Relaxed structures: Bi2Te3 on CdI2

In the stack, the two sheets are strained by up to about 3% to share a cell.

The stack (Bi14Cd7I14Te21), relaxed in r2SCAN+rVV10:
56
Lattice="11.4078 0 0 -5.7039 9.8794 0 0 0 28.7506" pbc="T T F"
I 4.888 0.936 7.027
I 0.819 2.35 7.029
I 8.15 3.765 7.028
I 4.072 5.179 7.029
I -0.001 6.586 7.033
I -4.077 7.997 7.028
I 3.262 9.412 7.028
Cd 7.336 1.41 8.719
Cd 3.256 2.821 8.722
Cd -0.813 4.235 8.728
Cd 6.519 5.65 8.722
Cd 2.445 7.057 8.729
Cd -1.632 8.467 8.726
Cd -5.703 9.878 8.722
I 2.45 0.455 10.431
I 9.786 1.901 10.419
I 5.693 3.287 10.382
I 1.624 4.697 10.439
I -2.454 6.126 10.431
I 4.881 7.529 10.437
I 0.835 8.937 10.42
Te 2.755 6.291 14.147
Te 6.837 7.698 14.147
Te 9.265 0.625 14.161
Te 1.935 2.065 14.153
Te 6.023 3.467 14.194
Te -1.311 4.866 14.152
Te -0.519 9.11 14.162
Bi 0.311 0.168 15.899
Bi 4.38 1.577 15.911
Bi 8.464 2.992 15.91
Bi 1.124 4.404 15.896
Bi 5.197 5.823 15.906
Bi -2.137 7.227 15.899
Bi 1.942 8.636 15.901
Te 6.827 1.111 17.972
Te -0.501 2.521 17.975
Te 3.571 3.936 17.975
Te 7.643 5.343 17.973
Te 0.308 6.756 17.981
Te 4.383 8.17 17.971
Te -2.95 9.577 17.97
Bi 9.273 0.642 20.047
Bi 1.94 2.053 20.046
Bi 6.012 3.463 20.045
Bi -1.318 4.876 20.044
Bi 2.753 6.283 20.044
Bi 6.829 7.697 20.048
Bi -0.503 9.107 20.045
Te 0.31 0.17 21.788
Te 4.384 1.582 21.789
Te 8.458 2.991 21.788
Te 1.126 4.404 21.788
Te 5.2 5.816 21.788
Te -2.135 7.227 21.788
Te 1.939 8.639 21.788
